Relaxed surfaces of Rh4Mn3PdHg3Fe (Pmm2)

Miller indices refer to the conventional cell with roughly a = 3.0 Å, b = 3.0 Å, c = 21.4 Å. A slab's termination, or an adsorbate's site, needn't be the most stable one. Unless it was free, the lattice is the bulk crystal's, which may come from another functional.

A (001) slab (1 Fe, 3 Hg, 3 Mn, 1 Pd and 4 Rh atoms, net moment 17.6 μB), relaxed in r2SCAN with the first 7 atoms held:
12
Lattice="3.0289 0 0 0 3.0375 0 0 0 32.9229" pbc="T T F"
Rh 0 0 11.958
Mn 1.514 1.519 13.507
Rh 0 0 15.012
Mn 1.514 1.519 16.512
Rh 0 0 18.019
Mn 1.514 1.519 19.52
Pd 0 0 21.097
Hg 1.514 1.519 7.214
Rh 0 0 9.095
Fe 1.514 1.519 10.496
Hg 1.514 1.519 23.045
Hg 1.514 0 25.906

A (112) slab (5 Fe, 15 Hg, 15 Mn, 5 Pd and 20 Rh atoms, net moment 93.9 μB), relaxed in r2SCAN with the first 25 atoms held:
60
Lattice="4.2896 0 0 0.0122 21.7198 0 0 0 25.8854" pbc="T T F"
Rh 4.277 20.025 10.821
Mn 2.133 21.495 11.118
Rh 4.265 1.253 11.415
Hg 4.271 11.914 11.375
Mn 2.12 2.725 11.712
Rh 2.127 13.798 11.755
Hg 3.196 9.047 11.891
Pd 4.265 4.27 12.023
Fe 4.271 15.164 12.03
Rh 2.127 16.608 12.321
Hg 2.12 6.18 12.408
Mn 4.271 18.126 12.627
Rh 2.127 19.602 12.924
Mn 4.271 21.072 13.22
Rh 2.114 0.829 13.518
Hg 2.12 11.49 13.478
Mn 4.259 2.301 13.814
Rh 4.265 13.375 13.857
Hg 1.045 8.623 13.994
Pd 2.114 3.847 14.126
Fe 2.12 14.74 14.132
Rh 4.265 16.184 14.423
Hg 4.259 5.756 14.51
Mn 2.12 17.703 14.729
Rh 4.265 19.178 15.026
Hg 4.262 13.168 6.831
Hg 3.667 10.222 7.456
Rh 2.107 14.641 7.736
Fe 4.258 15.985 7.95
Rh 2.122 17.414 8.239
Mn 4.269 18.926 8.376
Rh 2.129 20.427 8.776
Mn 4.264 0.207 8.99
Hg 2.089 12.259 9.214
Rh 2.121 1.667 9.36
Hg 1.298 9.072 9.521
Mn 4.27 3.195 9.581
Hg 4.264 6.428 9.743
Rh 4.259 14.181 9.722
Pd 2.134 4.668 10.028
Fe 2.121 15.592 9.98
Rh 4.269 17.03 10.244
Mn 2.128 18.56 10.534
Mn 2.125 20.647 15.337
Rh 4.261 0.418 15.632
Rh 2.091 12.976 15.834
Mn 2.12 1.869 15.902
Hg 4.229 11.19 16.053
Pd 4.272 3.459 16.206
Fe 4.25 14.321 16.16
Hg 3.107 8.366 16.386
Rh 2.113 15.754 16.423
Hg 2.128 5.446 16.743
Mn 4.261 17.215 16.861
Rh 2.121 18.751 17.073
Mn 4.27 20.219 17.455
Rh 2.129 21.714 17.681
Mn 4.265 1.474 18.044
Pd 2.124 3 18.199
Hg 4.271 4.46 19.11

A (001) slab (1 Fe, 3 Hg, 3 Mn, 1 Pd and 4 Rh atoms, net moment 17.7 μB), relaxed in r2SCAN with the first 7 atoms held:
12
Lattice="3.0289 0 0 0 3.0375 0 0 0 32.9238" pbc="T T F"
Rh 0 0 11.801
Fe 1.514 1.519 13.194
Rh 0 0 14.667
Mn 1.514 1.519 16.216
Rh 0 0 17.721
Mn 1.514 1.519 19.221
Rh 0 0 20.728
Hg 1.514 0 7.061
Hg 1.514 1.519 9.905
Mn 1.514 1.519 22.221
Pd 0 0 23.804
Hg 1.514 1.519 25.746

A (113) slab (5 Fe, 15 Hg, 15 Mn, 5 Pd and 20 Rh atoms, net moment 93.5 μB), relaxed in r2SCAN with the first 28 atoms held:
60
Lattice="4.2896 0 0 -2.1265 22.243 0 0 0 27.1446" pbc="T T F"
Hg -0.018 11.013 11.276
Hg 3.196 8.11 11.519
Rh -0.012 19.141 11.492
Hg 2.12 5.207 11.762
Rh 2.127 12.853 11.832
Mn 2.133 20.576 11.925
Fe -0.018 14.187 12.235
Rh -0.012 22.019 12.361
Rh 2.127 15.597 12.661
Mn -0.03 1.213 12.796
Mn -0.018 17.079 13.109
Pd 2.114 2.722 13.252
Hg 2.12 10.393 13.329
Rh 2.127 18.52 13.545
Hg 1.045 7.49 13.572
Hg -0.03 4.587 13.815
Rh -0.024 12.233 13.885
Mn -0.018 19.956 13.979
Fe 2.12 13.566 14.288
Rh 2.127 21.398 14.414
Rh -0.024 14.976 14.714
Mn 2.108 0.593 14.849
Mn 2.12 16.459 15.162
Pd -0.037 2.102 15.305
Hg -0.03 9.773 15.382
Hg 3.184 6.869 15.625
Rh -0.024 17.9 15.598
Hg 2.108 3.967 15.868
Hg -0.008 12.82 6.805
Rh 2.133 14.13 7.887
Fe -0.011 15.431 8.261
Rh 2.133 16.813 8.681
Mn -0.013 18.295 8.954
Hg 2.157 11.645 9.069
Hg 1.226 8.836 9.303
Rh 2.131 19.742 9.499
Rh -0.012 13.438 9.837
Mn -0.014 21.215 9.852
Fe 2.131 14.813 10.233
Rh -0.032 0.394 10.356
Rh -0.015 16.222 10.639
Mn 2.113 1.894 10.723
Mn 2.13 17.712 11.073
Pd -0.029 3.325 11.31
Rh 2.125 11.643 15.81
Mn 2.122 19.327 16.04
Fe -0.023 12.95 16.267
Rh -0.023 20.776 16.48
Rh 2.121 14.351 16.663
Mn 2.12 22.192 16.897
Mn -0.023 15.765 17.235
Pd 2.097 1.472 17.358
Rh 2.122 17.269 17.591
Hg 0.882 6.094 17.866
Hg -0.076 3.248 18.088
Mn -0.023 18.681 18.113
Rh 2.123 20.131 18.478
Mn -0.022 21.547 18.992
Pd -0.04 0.755 19.342
Hg 2.103 2.064 20.455

A (111) slab (5 Fe, 15 Hg, 15 Mn, 5 Pd and 20 Rh atoms, net moment 94.2 μB), relaxed in r2SCAN with the first 20 atoms held:
60
Lattice="4.2896 0 0 -2.1387 21.3997 0 0 0 24.467" pbc="T T F"
Rh 2.127 2.346 10.391
Mn -0.018 3.84 10.542
Pd 2.127 5.409 10.7
Hg -0.018 7.347 10.895
Hg -0.018 12.737 11.438
Rh 2.127 14.65 11.631
Fe -0.018 16.036 11.77
Rh 2.127 17.501 11.918
Mn -0.018 19.042 12.073
Hg 3.196 9.934 12.233
Rh 2.127 20.54 12.224
Mn 2.12 0.632 12.374
Rh -0.024 2.131 12.525
Mn 2.12 3.625 12.676
Pd -0.024 5.194 12.834
Hg 2.12 7.132 13.029
Hg 2.12 12.522 13.572
Rh -0.024 14.435 13.765
Fe 2.12 15.821 13.904
Rh -0.024 17.286 14.052
Hg -0.042 13.365 6.952
Hg -0.854 10.239 7.529
Rh 2.098 15.041 7.561
Fe -0.036 16.412 7.631
Rh 2.118 17.868 7.768
Mn -0.024 19.396 7.757
Rh 2.126 20.936 8.006
Mn 2.126 1.06 8.08
Hg 2.172 7.366 8.22
Rh -0.014 2.557 8.3
Mn 2.139 4.099 8.378
Pd 0.006 5.616 8.672
Hg 2.119 12.824 9.258
Rh -0.031 14.816 9.577
Fe 2.119 16.247 9.685
Rh -0.024 17.703 9.805
Hg 1.194 9.999 9.892
Mn 2.124 19.256 9.94
Rh -0.019 20.735 10.076
Mn -0.022 0.844 10.224
Mn 2.123 18.833 14.21
Rh -0.019 20.314 14.37
Mn -0.023 0.42 14.528
Hg 0.935 9.853 14.575
Rh 2.124 1.933 14.677
Mn -0.019 3.403 14.806
Pd 2.13 5.001 14.944
Hg -0.027 7.01 15.216
Rh 2.099 14.242 15.778
Fe -0.035 15.613 15.96
Rh 2.115 17.06 16.086
Hg -0.062 12.505 16.193
Mn -0.026 18.554 16.385
Rh 2.123 20.106 16.443
Mn 2.122 0.209 16.675
Rh -0.019 1.722 16.761
Hg 2.983 9.651 16.927
Mn 2.131 3.247 16.981
Pd -0.007 4.786 16.976
Hg 2.132 6.494 17.558

A (110) slab (5 Fe, 15 Hg, 15 Mn, 5 Pd and 20 Rh atoms, net moment 94.1 μB), relaxed in r2SCAN with the first 24 atoms held:
60
Lattice="4.2896 0 0 0 21.292 0 0 0 23.9916" pbc="T T F"
Hg 1.057 10.741 10.387
Rh 2.127 0 11.46
Mn 4.271 1.499 11.46
Rh 2.127 3.006 11.46
Mn 4.271 4.508 11.46
Pd 2.127 6.084 11.46
Hg 4.271 8.033 11.46
Hg 4.271 13.45 11.46
Rh 2.127 15.372 11.46
Fe 4.271 16.765 11.46
Rh 2.127 18.238 11.46
Mn 4.271 19.787 11.46
Hg 3.196 10.741 12.532
Rh 4.265 0 13.604
Mn 2.12 1.499 13.604
Rh 4.265 3.006 13.604
Mn 2.12 4.508 13.604
Pd 4.265 6.084 13.604
Hg 2.12 8.033 13.604
Hg 2.12 13.45 13.604
Rh 4.265 15.372 13.604
Fe 2.12 16.765 13.604
Rh 4.265 18.238 13.604
Mn 2.12 19.787 13.604
Hg 4.272 7.793 6.828
Hg 4.268 13.678 6.884
Mn 4.268 1.5 7.138
Mn 4.265 4.552 7.138
Mn 4.267 19.714 7.124
Rh 2.122 3.014 7.206
Rh 2.122 21.271 7.218
Pd 2.115 6.08 7.297
Fe 4.263 16.743 7.298
Rh 2.122 18.198 7.296
Rh 2.111 15.372 7.366
Hg 3.883 10.735 7.49
Hg 2.15 8.152 9.223
Mn 2.124 1.501 9.296
Rh 4.269 3.02 9.3
Mn 2.124 4.496 9.32
Pd 4.267 6.1 9.336
Hg 2.143 13.321 9.255
Rh 4.267 18.236 9.338
Mn 2.124 19.794 9.315
Rh 4.269 21.277 9.299
Rh 4.263 15.344 9.391
Fe 2.122 16.776 9.366
Hg 0.05 10.58 15.465
Pd 2.131 6.048 15.649
Rh 2.123 18.215 15.642
Rh 2.124 2.997 15.703
Rh 2.125 15.359 15.67
Fe 4.266 16.795 15.654
Rh 2.122 21.277 15.688
Mn 4.268 1.498 15.779
Mn 4.271 4.526 15.788
Mn 4.267 19.737 15.795
Hg 4.275 7.715 16.154
Hg 2.147 12.499 16.388
Hg 4.274 14.461 17.116

A (011) slab (4 Fe, 12 Hg, 12 Mn, 4 Pd and 16 Rh atoms, net moment 73.2 μB), relaxed in r2SCAN with the first 19 atoms held:
48
Lattice="3.0375 0 0 0 21.5063 0 0 0 26.3041" pbc="T T F"
Rh 0 0.853 11.002
Hg 0 11.513 11.016
Hg 1.519 8.831 11.397
Rh 0 19.383 11.426
Fe 1.519 5.548 11.864
Pd 0 16.336 11.859
Mn 1.519 2.557 12.29
Mn 1.519 21.088 12.713
Mn 1.519 18.11 13.137
Rh 0 7.141 13.167
Rh 0 4.304 13.571
Hg 1.519 14.62 13.633
Rh 0 1.28 14.001
Hg 0 11.939 14.015
Hg 1.519 9.257 14.396
Rh 0 19.81 14.425
Fe 1.519 5.975 14.863
Pd 0 16.762 14.858
Mn 1.519 2.983 15.289
Hg 1.519 14.145 7.357
Rh 0 6.194 7.453
Rh 0 3.372 7.765
Hg 0 11.213 7.932
Rh 0 0.429 8.133
Hg 1.519 8.397 8.268
Rh 0 19.056 8.516
Fe 1.519 5.027 8.931
Pd 0 15.967 8.875
Mn 1.519 2.094 9.308
Mn 1.519 20.658 9.723
Mn 1.519 17.707 10.1
Rh 0 6.718 10.2
Rh 0 3.842 10.629
Hg 1.519 14.226 10.574
Mn 1.519 0.02 15.732
Mn 1.519 18.558 16.131
Rh 0 7.584 16.221
Rh 0 4.752 16.614
Hg 1.519 15.152 16.847
Rh 0 1.743 17.059
Hg 0 12.395 17.081
Hg 1.519 9.633 17.478
Rh 0 20.254 17.495
Fe 1.519 6.384 17.72
Pd 0 17.311 17.863
Mn 1.519 3.413 18.305
Mn 1.519 0.464 18.726
Mn 1.519 19.009 19.149

A (104) slab (6 Fe, 18 Hg, 18 Mn, 6 Pd and 24 Rh atoms, net moment 108.8 μB), relaxed in r2SCAN with the first 21 atoms held:
72
Lattice="3.0289 0 0 0 24.5147 0 0 0 32.5838" pbc="T T F"
Mn 1.514 13.422 13.944
Mn 1.514 20.15 14.286
Rh 0 11.324 14.495
Rh 0 18.093 14.861
Fe 1.514 9.292 15.085
Mn 1.514 16.032 15.433
Rh 0 7.329 15.713
Rh 0 13.977 16.009
Hg 1.514 23.211 16.033
Hg 1.514 1.801 16.056
Hg 1.514 4.907 16.08
Pd 0 20.766 16.387
Mn 1.514 11.916 16.582
Mn 1.514 18.645 16.924
Rh 0 9.818 17.134
Rh 0 16.588 17.499
Fe 1.514 7.786 17.723
Mn 1.514 14.526 18.071
Rh 0 5.824 18.351
Rh 0 12.471 18.647
Hg 1.514 21.706 18.671
Fe 1.514 13.631 7.358
Hg 1.514 6.483 7.913
Rh 0 11.802 7.918
Hg 1.514 9.459 8.034
Mn 1.514 16.366 8.689
Rh 0 14.285 9.238
Fe 1.514 12.21 9.91
Hg 1.514 1.449 10.233
Mn 1.514 19.016 10.151
Hg 1.514 4.515 10.315
Rh 0 10.232 10.486
Rh 0 16.979 10.683
Hg 1.514 7.82 10.81
Mn 1.514 14.914 11.341
Pd 0 23.857 11.317
Mn 1.514 21.678 11.539
Rh 0 12.785 11.88
Rh 0 19.646 12.171
Fe 1.514 10.742 12.477
Mn 1.514 17.557 12.778
Rh 0 8.776 13.1
Hg 1.514 3.36 13.21
Hg 1.514 6.353 13.425
Rh 0 15.483 13.376
Hg 1.514 0.333 13.45
Pd 0 22.274 13.688
Hg 1.514 3.332 18.736
Hg 1.514 0.273 18.89
Pd 0 19.284 19.036
Mn 1.514 10.421 19.184
Mn 1.514 17.143 19.567
Rh 0 8.341 19.725
Rh 0 15.088 20.167
Fe 1.514 6.309 20.365
Mn 1.514 13.021 20.709
Rh 0 4.407 20.859
Rh 0 10.94 21.227
Hg 1.514 20.221 21.414
Pd 0 17.762 21.66
Hg 1.514 23.386 21.705
Hg 1.514 2.219 21.825
Mn 1.514 8.881 21.788
Rh 0 6.914 22.276
Mn 1.514 15.585 22.251
Rh 0 13.491 22.804
Mn 1.514 11.419 23.259
Rh 0 9.399 23.715
Hg 1.514 18.265 24.087
Pd 0 15.919 24.384
Mn 1.514 13.82 24.943
Rh 0 11.744 25.221

A (012) slab (4 Fe, 12 Hg, 12 Mn, 4 Pd and 16 Rh atoms, net moment 73.2 μB), relaxed in r2SCAN with the first 19 atoms held:
48
Lattice="3.0375 0 0 0 22.137 0 0 0 26.598" pbc="T T F"
Rh 0 9.009 11.159
Hg 0 13.878 11.348
Pd 0 18.771 11.53
Mn 1.519 1.459 11.732
Rh 0 6.253 11.943
Hg 1.519 11.273 12.089
Mn 1.519 20.702 12.556
Rh 0 3.315 12.779
Fe 1.519 8.084 12.997
Hg 1.519 17.312 13.52
Rh 0 0.424 13.601
Mn 1.519 5.178 13.823
Rh 0 9.838 14.072
Hg 0 14.707 14.261
Pd 0 19.6 14.444
Mn 1.519 2.288 14.646
Rh 0 7.082 14.856
Hg 1.519 12.102 15.003
Mn 1.519 21.531 15.469
Fe 1.519 6.512 7.355
Hg 1.519 15.924 7.441
Mn 1.519 3.524 8.003
Rh 0 8.165 8.321
Hg 0 13.156 8.34
Mn 1.519 0.63 8.821
Pd 0 17.83 8.832
Rh 0 5.421 9.013
Hg 1.519 10.439 9.038
Mn 1.519 19.874 9.578
Rh 0 2.482 9.811
Fe 1.519 7.255 10.148
Rh 0 21.703 10.646
Hg 1.519 16.395 10.695
Mn 1.519 4.327 10.923
Rh 0 4.169 15.669
Fe 1.519 8.877 15.928
Rh 0 1.286 16.54
Mn 1.519 6.028 16.716
Hg 1.519 18.359 16.664
Rh 0 10.588 16.854
Hg 0 15.492 17.257
Pd 0 20.632 17.412
Mn 1.519 3.18 17.506
Rh 0 7.825 17.646
Hg 1.519 12.535 18.181
Rh 0 5.03 18.447
Mn 1.519 0.397 18.502
Rh 0 2.348 19.298

A (102) slab (4 Fe, 12 Hg, 12 Mn, 4 Pd and 16 Rh atoms, net moment 73.2 μB), relaxed in r2SCAN with the first 20 atoms held:
48
Lattice="3.0289 0 0 0 22.1417 0 0 0 27.4244" pbc="T T F"
Mn 1.514 2.251 11.492
Hg 1.514 8.662 11.741
Rh 0 19.641 11.715
Fe 1.514 14.872 11.934
Rh 0 0.391 12.54
Hg 1.514 5.641 12.459
Mn 1.514 17.777 12.763
Rh 0 13.115 13.012
Pd 0 3.351 13.385
Mn 1.514 20.667 13.587
Rh 0 15.871 13.798
Hg 1.514 10.85 13.945
Mn 1.514 1.418 14.413
Rh 0 18.808 14.636
Hg 1.514 7.828 14.662
Fe 1.514 14.038 14.855
Hg 1.514 4.807 15.38
Rh 0 21.699 15.461
Mn 1.514 16.944 15.684
Rh 0 12.282 15.933
Rh 0 14.748 7.5
Hg 1.514 12.44 8.005
Rh 0 17.547 8.163
Hg 1.514 9.38 8.596
Rh 0 20.448 8.931
Fe 1.514 15.756 9.097
Hg 1.514 6.238 9.244
Rh 0 1.133 9.723
Mn 1.514 18.632 9.861
Rh 0 13.916 10.146
Pd 0 4.176 10.507
Mn 1.514 21.506 10.675
Rh 0 16.722 10.938
Hg 1.514 11.653 11.008
Pd 0 2.547 16.289
Mn 1.514 19.827 16.526
Rh 0 15.014 16.762
Hg 1.514 10.088 17.072
Mn 1.514 0.588 17.31
Fe 1.514 13.235 17.619
Rh 0 17.943 17.61
Hg 1.514 7.03 17.78
Rh 0 20.874 18.438
Hg 1.514 3.95 18.497
Mn 1.514 16.116 18.617
Pd 0 1.642 19.168
Mn 1.514 19.005 19.43
Mn 1.514 21.921 20.226
